Relaxed surfaces of ZnAl2O4 (Fd-3m)

Miller indices refer to the conventional cell with roughly a = 8.1 Å. A slab's termination, or an adsorbate's site, needn't be the most stable one. Unless it was free, the lattice is the bulk crystal's, which may come from another functional.

A (100) slab (24 Al, 48 O and 12 Zn atoms), relaxed in r2SCAN+rVV10:
84
Lattice="8.0618 0 0 0 8.0618 0 0 0 26.0327" pbc="T T F"
Zn 7.054 1.008 7.495
O 2.127 0.209 7.847
O 3.919 1.807 7.847
O 6.255 4.143 7.847
O 7.853 5.935 7.847
O 0.199 2.214 7.92
O 5.848 7.863 7.92
Al 2.132 2.036 8.098
O 1.871 3.886 8.099
Al 0.021 4.148 8.097
Al 6.025 5.93 8.097
O 4.176 6.192 8.099
Al 3.914 8.041 8.098
Zn 5.005 3.056 8.807
Zn 1.041 7.021 8.807
O 1.88 2.124 9.938
O 0.109 3.895 9.937
Al 2.04 4.055 9.948
Al 4.007 6.022 9.948
O 5.937 6.182 9.937
O 4.166 7.953 9.938
O 7.938 0.124 10.052
O 6.171 1.891 10.052
Al 0.014 2.03 10.066
O 3.934 4.127 10.091
O 2.112 5.95 10.091
Al 6.032 8.047 10.066
Zn 3.023 1.008 11.034
Zn 7.054 5.039 11.031
O 6.167 0.122 11.919
O 7.941 1.894 11.919
O 2.134 4.148 11.883
O 3.913 5.929 11.883
Al 6.036 2.024 12.006
Al 4.032 4.028 11.988
Al 2.015 6.049 11.988
Al 0.01 8.054 12.006
O 4.15 2.127 12.129
O 5.932 3.909 12.12
O 0.114 6.168 12.12
O 1.896 7.95 12.129
Zn 1.038 3.023 13.016
Zn 5.009 7.054 13.016
O 5.932 2.137 13.912
O 4.15 3.919 13.904
O 1.896 6.158 13.904
O 0.114 7.94 13.912
Al 4.032 2.018 14.045
Al 6.036 4.023 14.026
Al 0.01 6.055 14.026
Al 2.015 8.059 14.045
O 7.941 4.153 14.113
O 6.167 5.925 14.113
O 3.913 0.117 14.15
O 2.134 1.898 14.15
Zn 7.054 1.008 15.002
Zn 3.023 5.039 14.998
O 2.112 0.096 15.942
O 3.934 1.919 15.942
Al 0.014 4.017 15.967
O 6.171 4.155 15.981
O 7.938 5.922 15.981
Al 6.032 6.061 15.967
Al 4.007 0.024 16.085
Al 2.04 1.991 16.085
O 0.109 2.151 16.096
O 1.88 3.922 16.095
O 4.166 6.155 16.095
O 5.937 7.926 16.096
Zn 5.005 2.99 17.226
Zn 1.041 7.087 17.226
Al 6.025 0.117 17.935
Al 0.021 1.899 17.935
O 1.871 2.161 17.934
Al 2.132 4.01 17.935
Al 3.914 6.067 17.935
O 4.176 7.917 17.934
O 0.199 3.832 18.113
O 5.848 6.245 18.113
O 7.853 0.112 18.186
O 6.255 1.904 18.186
O 3.919 4.24 18.186
O 2.127 5.837 18.186
Zn 7.054 5.039 18.537

A (100) slab (40 Al, 80 O and 20 Zn atoms), relaxed in r2SCAN+rVV10 with the first 54 atoms held:
140
Lattice="8.0618 0 0 0 8.0618 0 0 0 34.0946" pbc="T T F"
O 5.932 2.13 13.91
O 4.145 3.917 13.91
O 1.901 6.161 13.91
O 0.114 7.948 13.91
Al 2.015 0 14.024
Al 4.031 2.015 14.024
Al 6.046 4.031 14.024
Al 0 6.046 14.024
O 3.917 0.114 14.138
O 2.13 1.901 14.138
O 7.948 4.145 14.138
O 6.161 5.932 14.138
Zn 7.054 1.008 15.032
Zn 3.023 5.039 15.032
O 2.13 0.114 15.925
O 3.917 1.901 15.925
O 6.161 4.145 15.925
O 7.948 5.932 15.925
Al 4.031 0 16.04
Al 2.015 2.015 16.04
Al 0 4.031 16.04
Al 6.046 6.046 16.04
O 0.114 2.13 16.154
O 1.901 3.917 16.154
O 4.145 6.161 16.154
O 5.932 7.948 16.154
Zn 5.039 3.023 17.047
Zn 1.008 7.054 17.047
O 1.901 2.13 17.941
O 0.114 3.917 17.941
O 5.932 6.161 17.941
O 4.145 7.948 17.941
Al 6.046 0 18.055
Al 0 2.015 18.055
Al 2.015 4.031 18.055
Al 4.031 6.046 18.055
O 7.948 0.114 18.169
O 6.161 1.901 18.169
O 3.917 4.145 18.169
O 2.13 5.932 18.169
Zn 3.023 1.008 19.063
Zn 7.054 5.039 19.063
O 6.161 0.114 19.956
O 7.948 1.901 19.956
O 2.13 4.145 19.956
O 3.917 5.932 19.956
Al 0 0 20.07
Al 6.046 2.015 20.07
Al 4.031 4.031 20.07
Al 2.015 6.046 20.07
O 4.145 2.13 20.185
O 5.932 3.917 20.185
O 0.114 6.161 20.185
O 1.901 7.948 20.185
Zn 7.054 1.008 7.494
O 2.128 0.209 7.848
O 3.919 1.807 7.848
O 6.255 4.143 7.848
O 7.853 5.934 7.848
O 0.198 2.213 7.921
O 5.849 7.864 7.921
Al 2.132 2.037 8.097
O 1.87 3.885 8.098
Al 0.021 4.148 8.097
Al 6.025 5.93 8.097
O 4.176 6.192 8.098
Al 3.914 8.041 8.097
Zn 5.006 3.056 8.808
Zn 1.041 7.021 8.808
O 1.88 2.125 9.936
O 0.11 3.896 9.936
Al 2.04 4.056 9.948
Al 4.006 6.022 9.948
O 5.937 6.182 9.936
O 4.166 7.952 9.936
O 7.938 0.124 10.052
O 6.17 1.892 10.052
Al 0.014 2.03 10.064
O 3.934 4.127 10.092
O 2.112 5.95 10.092
Al 6.032 8.047 10.064
Zn 3.023 1.008 11.027
Zn 7.054 5.039 11.028
O 6.167 0.12 11.916
O 7.941 1.895 11.916
O 2.133 4.148 11.882
O 3.913 5.929 11.882
Al 6.039 2.022 12.008
Al 4.03 4.031 11.992
Al 2.016 6.046 11.992
Al 0.007 8.055 12.008
O 4.15 2.128 12.124
O 5.933 3.912 12.123
O 0.113 6.165 12.123
O 1.897 7.949 12.124
Zn 1.022 3.038 13.017
Zn 5.024 7.04 13.017
Zn 1.022 3.009 21.078
Zn 5.024 7.069 21.078
O 5.933 2.135 21.971
O 4.15 3.918 21.971
O 1.897 6.159 21.971
O 0.113 7.943 21.971
Al 2.016 0 22.102
Al 4.03 2.015 22.102
Al 6.039 4.024 22.087
Al 0.007 6.053 22.087
O 3.913 0.118 22.213
O 2.133 1.898 22.213
O 7.941 4.151 22.178
O 6.167 5.926 22.178
Zn 7.054 1.008 23.067
Zn 3.023 5.039 23.067
O 2.112 0.096 24.003
O 3.934 1.919 24.003
Al 0.014 4.016 24.03
O 6.17 4.155 24.043
O 7.938 5.922 24.043
Al 6.032 6.061 24.03
Al 4.006 0.025 24.147
Al 2.04 1.991 24.147
O 0.11 2.151 24.158
O 1.88 3.921 24.158
O 4.166 6.156 24.158
O 5.937 7.927 24.158
Zn 5.006 2.99 25.287
Zn 1.041 7.087 25.287
Al 6.025 0.117 25.998
Al 0.021 1.899 25.998
O 1.87 2.161 25.997
Al 2.132 4.01 25.998
Al 3.914 6.068 25.998
O 4.176 7.916 25.997
O 7.853 0.112 26.247
O 6.255 1.903 26.247
O 0.198 3.833 26.174
O 3.919 4.24 26.247
O 2.128 5.838 26.247
O 5.849 6.244 26.174
Zn 7.054 5.039 26.6
